Relaxed surfaces of PrTa3O9 (P21/m)

Miller indices refer to the conventional cell with roughly a = 5.4 Å, b = 7.6 Å, c = 8.2 Å, beta = 92.4°. A slab's termination, or an adsorbate's site, needn't be the most stable one. Unless it was free, the lattice is the bulk crystal's, which may come from another functional.

A (10-2) slab with NH3 added as an adsorbate (H3NO54Pr6Ta18), relaxed in r2SCAN with the first 40 atoms held:
82
Lattice="7.5708 0 0 0 13.3541 0 0 0 25.0507" pbc="T T F"
O 4.23 4.488 6.567
O 7.126 4.488 6.567
O 0.182 1.353 6.827
O 3.603 1.353 6.827
Pr 5.678 2.64 7.113
O 1.893 12.656 7.052
O 5.678 13.194 7.381
O 0.261 7.305 7.452
O 3.525 7.305 7.452
O 5.678 8.911 7.548
Ta 0.058 12.941 7.604
Ta 3.728 12.941 7.604
O 3.967 10.995 7.662
O 7.39 10.995 7.662
Pr 1.893 2.52 8.04
O 1.893 4.912 7.981
Ta 3.795 5.522 7.992
Ta 7.561 5.522 7.992
Ta 3.838 9.132 8.123
Ta 7.518 9.132 8.123
O 1.893 9.293 8.165
O 5.678 5.873 8.548
O 4.131 3.385 8.921
O 7.226 3.385 8.921
O 0.38 0.205 9.314
O 3.406 0.205 9.314
O 4.215 8.82 9.932
O 7.142 8.82 9.932
O 0.255 5.688 10.124
O 3.531 5.688 10.124
O 1.893 3.385 10.472
Ta 3.838 3.686 10.788
Ta 7.518 3.686 10.788
Pr 5.678 6.805 10.8
O 5.678 13.084 10.917
O 5.678 4.336 11.137
O 0.323 11.407 11.144
O 3.463 11.407 11.144
Ta 0 0 11.275
Ta 3.785 0 11.275
O 4.103 1.946 11.412
O 7.249 1.937 11.406
O 1.898 9.016 11.409
O 1.892 0.262 11.653
Ta 0.062 9.666 11.746
Pr 1.88 6.523 11.761
Ta 3.735 9.663 11.759
O 5.682 9.972 12.067
O 4.047 7.667 12.426
O 7.321 7.679 12.409
O 0.413 4.526 12.623
O 3.34 4.527 12.617
O 7.16 13.059 13.227
O 4.181 13.151 13.245
O 0.353 9.971 13.622
O 3.449 9.972 13.631
O 1.91 7.497 13.998
O 5.656 4.029 14.365
Ta 3.707 4.218 14.426
Ta 0.017 4.189 14.478
Ta 0.017 7.87 14.529
Pr 5.689 10.855 14.464
Ta 3.787 7.831 14.556
O 5.68 8.469 14.565
O 0.235 2.287 14.721
Ta 7.529 0.372 14.907
Ta 3.861 0.411 14.954
O 3.604 2.358 14.951
O 1.892 4.445 15.02
O 7.292 6.098 15.007
O 4.061 6.039 15.099
O 1.91 0.128 15.158
Pr 1.905 10.702 15.431
O 5.714 0.718 15.505
O 3.998 12.014 15.741
O 7.399 11.98 15.73
O 0.463 8.87 15.987
O 3.349 8.852 15.991
N 7.172 4.045 16.776
H 6.599 3.24 16.996
H 6.69 4.889 17.065
H 0.471 3.983 17.293

A (10-2) slab with NH3 added as an adsorbate (H3NO54Pr6Ta18), relaxed in r2SCAN with the first 40 atoms held:
82
Lattice="7.5708 0 0 0 13.3541 0 0 0 25.0507" pbc="T T F"
O 4.23 4.488 6.567
O 7.126 4.488 6.567
O 0.182 1.353 6.827
O 3.603 1.353 6.827
Pr 5.678 2.64 7.113
O 1.893 12.656 7.052
O 5.678 13.194 7.381
O 0.261 7.305 7.452
O 3.525 7.305 7.452
O 5.678 8.911 7.548
Ta 0.058 12.941 7.604
Ta 3.728 12.941 7.604
O 3.967 10.995 7.662
O 7.39 10.995 7.662
Pr 1.893 2.52 8.04
O 1.893 4.912 7.981
Ta 3.795 5.522 7.992
Ta 7.561 5.522 7.992
Ta 3.838 9.132 8.123
Ta 7.518 9.132 8.123
O 1.893 9.293 8.165
O 5.678 5.873 8.548
O 4.131 3.385 8.921
O 7.226 3.385 8.921
O 0.38 0.205 9.314
O 3.406 0.205 9.314
O 4.215 8.82 9.932
O 7.142 8.82 9.932
O 0.255 5.688 10.124
O 3.531 5.688 10.124
O 1.893 3.385 10.472
Ta 3.838 3.686 10.788
Ta 7.518 3.686 10.788
Pr 5.678 6.805 10.8
O 5.678 13.084 10.917
O 5.678 4.336 11.137
O 0.323 11.407 11.144
O 3.463 11.407 11.144
Ta 0 0 11.275
Ta 3.785 0 11.275
O 4.109 1.949 11.406
O 7.248 1.949 11.406
O 1.893 9.021 11.433
O 1.893 0.273 11.623
Pr 1.893 6.557 11.729
Ta 0.041 9.674 11.769
Ta 3.744 9.674 11.768
O 5.678 9.918 12.056
O 4.036 7.651 12.435
O 7.32 7.651 12.435
O 0.436 4.534 12.616
O 3.35 4.534 12.616
O 4.149 13.173 13.235
O 7.207 13.172 13.235
O 0.325 9.954 13.643
O 3.461 9.953 13.643
O 1.893 7.449 13.999
O 5.678 4.083 14.349
Ta 0.051 4.223 14.422
Ta 3.734 4.223 14.422
Ta 0.014 7.808 14.542
Ta 3.772 7.808 14.542
O 5.678 8.378 14.592
Pr 5.678 10.779 14.738
Ta 3.839 0.427 14.943
Ta 7.517 0.426 14.943
O 0.15 2.373 14.921
O 3.636 2.374 14.921
O 1.893 4.434 14.999
O 1.893 0.224 15.13
O 4.042 6.039 15.118
O 7.315 6.039 15.118
Pr 1.893 10.706 15.384
O 5.678 0.656 15.515
O 3.901 12.027 15.762
O 7.455 12.028 15.763
O 0.461 8.842 15.983
O 3.325 8.842 15.982
N 5.677 9.973 17.174
H 4.845 9.401 17.292
H 6.506 9.398 17.294
H 5.679 10.719 17.857
